Relaxed structures: Im-3m Mo(110) on Pm-3m K3AuO(110)

11 cells of Mo(110) on 2 of K3AuO(110), with [1-13] along [001]; the film is strained by −0.7% and −0.7% in the plane and +0.5% along its normal. The learned potential PET-MAD placed the film on the substrate, for up to three pairs of terminations. DFT then relaxed up to 6 Å on each side of the interface, with the rest of the substrate held and the rest of the film rigid, and the same atoms of each slab alone.

The interface (Au12K36Mo66O12), relaxed in r2SCAN+rVV10:
126
Lattice="5.1855 0 0 0 14.6668 0 0 0 50.4" pbc="T T F"
K 2.588 2.063 7.634
K 2.588 9.396 7.634
O 2.59 0.08 9.028
K 0.002 6.961 8.998
O 2.59 7.414 9.028
K 0.002 14.295 8.998
Au 5.181 3.418 9.272
Au 5.181 10.751 9.272
K 2.59 5.343 10.689
K 2.59 12.677 10.689
K 2.592 1.646 11.078
K 2.592 8.979 11.078
Au 0 0 12.704
K 0 3.667 12.704
O 2.593 3.667 12.704
Au 0 7.333 12.704
K 0 11 12.704
O 2.593 11 12.704
K 2.593 1.833 14.538
K 2.593 5.5 14.538
K 2.593 9.167 14.538
K 2.593 12.833 14.538
K 0 0 16.371
O 2.593 0 16.371
Au 0 3.667 16.371
K 0 7.333 16.371
O 2.593 7.333 16.371
Au 0 11 16.371
K 2.593 1.833 18.204
K 2.593 5.5 18.204
K 2.593 9.167 18.204
K 2.593 12.833 18.204
Au 0 0 20.038
K 0 3.667 20.038
O 2.593 3.667 20.038
Au 0 7.333 20.038
K 0 11 20.038
O 2.593 11 20.038
K 2.593 1.833 21.871
K 2.593 5.5 21.871
K 2.593 9.167 21.871
K 2.593 12.833 21.871
Au 0.001 3.632 23.532
Au 0.002 10.968 23.539
K 0.003 0.035 23.711
O 2.592 7.338 23.689
K 5.185 7.381 23.72
O 2.596 14.663 23.683
K 2.593 5.276 25.322
K 2.6 12.613 25.336
K 2.596 1.686 25.759
K 2.591 9.034 25.776
Au 5.174 7.162 27.02
Au 0.011 14.484 27.014
O 2.596 3.731 27.329
O 2.591 11.085 27.36
K 5.18 3.2 28.002
K 0.007 10.551 28.022
K 2.572 5.883 28.582
K 2.607 13.241 28.601
Mo 0.289 0.601 31.773
Mo 3.123 1.93 31.764
Mo 0.772 3.257 31.795
Mo 3.592 4.588 31.814
Mo 1.222 5.93 31.819
Mo 4.065 7.268 31.79
Mo 1.707 8.591 31.786
Mo 4.526 9.929 31.794
Mo 2.172 11.255 31.774
Mo 5.01 12.591 31.798
Mo 2.647 13.938 31.84
Mo 1.707 1.269 33.935
Mo 4.537 2.591 33.929
Mo 2.184 3.923 33.936
Mo 5.012 5.263 33.937
Mo 2.652 6.601 33.94
Mo 0.29 7.935 33.932
Mo 3.119 9.265 33.929
Mo 0.766 10.595 33.928
Mo 3.595 11.925 33.936
Mo 1.234 13.263 33.934
Mo 4.067 14.603 33.933
Mo 0.293 0.596 36.178
Mo 3.121 1.929 36.179
Mo 0.763 3.262 36.177
Mo 3.593 4.594 36.178
Mo 1.236 5.93 36.178
Mo 4.063 7.263 36.178
Mo 1.706 8.598 36.177
Mo 4.535 9.929 36.177
Mo 2.177 11.263 36.177
Mo 5.006 12.595 36.176
Mo 2.65 13.93 36.176
Mo 1.707 1.263 38.411
Mo 4.536 2.596 38.411
Mo 2.179 3.929 38.411
Mo 5.007 5.263 38.411
Mo 2.65 6.596 38.411
Mo 0.293 7.929 38.411
Mo 3.122 9.263 38.411
Mo 0.765 10.596 38.411
Mo 3.593 11.929 38.411
Mo 1.236 13.263 38.411
Mo 4.064 14.596 38.411
Mo 0.295 0.597 40.646
Mo 3.124 1.931 40.646
Mo 0.766 3.264 40.646
Mo 3.595 4.597 40.646
Mo 1.238 5.931 40.646
Mo 4.066 7.264 40.646
Mo 1.709 8.597 40.646
Mo 4.538 9.931 40.646
Mo 2.181 11.264 40.646
Mo 5.009 12.597 40.646
Mo 2.652 13.931 40.646
Mo 1.71 1.262 42.789
Mo 4.538 2.595 42.789
Mo 2.181 3.928 42.789
Mo 5.01 5.262 42.789
Mo 2.653 6.595 42.789
Mo 0.296 7.928 42.789
Mo 3.124 9.262 42.789
Mo 0.767 10.595 42.789
Mo 3.596 11.928 42.789
Mo 1.239 13.262 42.789
Mo 4.067 14.595 42.789

The strained slab of Im-3m Mo(110) alone (Mo66), relaxed in r2SCAN+rVV10:
66
Lattice="5.1855 0 0 0 14.6668 0 0 0 24" pbc="T T F"
Mo 0.29 0.596 6.491
Mo 3.118 1.93 6.491
Mo 0.761 3.263 6.491
Mo 3.59 4.597 6.491
Mo 1.233 5.93 6.491
Mo 4.061 7.263 6.491
Mo 1.704 8.597 6.491
Mo 4.533 9.93 6.491
Mo 2.176 11.263 6.491
Mo 5.004 12.597 6.491
Mo 2.647 13.93 6.491
Mo 1.704 1.263 8.621
Mo 4.533 2.596 8.621
Mo 2.176 3.93 8.621
Mo 5.004 5.263 8.621
Mo 2.647 6.596 8.621
Mo 0.29 7.93 8.621
Mo 3.119 9.263 8.621
Mo 0.762 10.596 8.621
Mo 3.59 11.93 8.621
Mo 1.233 13.263 8.621
Mo 4.061 14.596 8.621
Mo 0.29 0.597 10.868
Mo 3.119 1.93 10.868
Mo 0.762 3.263 10.868
Mo 3.59 4.597 10.868
Mo 1.233 5.93 10.868
Mo 4.061 7.263 10.868
Mo 1.704 8.597 10.868
Mo 4.533 9.93 10.868
Mo 2.176 11.263 10.868
Mo 5.004 12.597 10.868
Mo 2.647 13.93 10.868
Mo 1.704 1.264 13.111
Mo 4.532 2.597 13.111
Mo 2.175 3.93 13.111
Mo 5.004 5.263 13.111
Mo 2.647 6.597 13.111
Mo 0.29 7.93 13.111
Mo 3.118 9.264 13.111
Mo 0.761 10.597 13.111
Mo 3.59 11.93 13.111
Mo 1.232 13.264 13.111
Mo 4.061 14.597 13.111
Mo 0.292 0.598 15.346
Mo 3.12 1.931 15.346
Mo 0.763 3.265 15.346
Mo 3.592 4.598 15.346
Mo 1.234 5.931 15.346
Mo 4.063 7.265 15.346
Mo 1.706 8.598 15.346
Mo 4.534 9.931 15.346
Mo 2.177 11.265 15.346
Mo 5.006 12.598 15.346
Mo 2.649 13.931 15.346
Mo 1.706 1.262 17.489
Mo 4.535 2.596 17.489
Mo 2.178 3.929 17.489
Mo 5.006 5.263 17.489
Mo 2.649 6.596 17.489
Mo 0.292 7.929 17.489
Mo 3.121 9.262 17.489
Mo 0.764 10.596 17.489
Mo 3.592 11.929 17.489
Mo 1.235 13.262 17.489
Mo 4.064 14.596 17.489
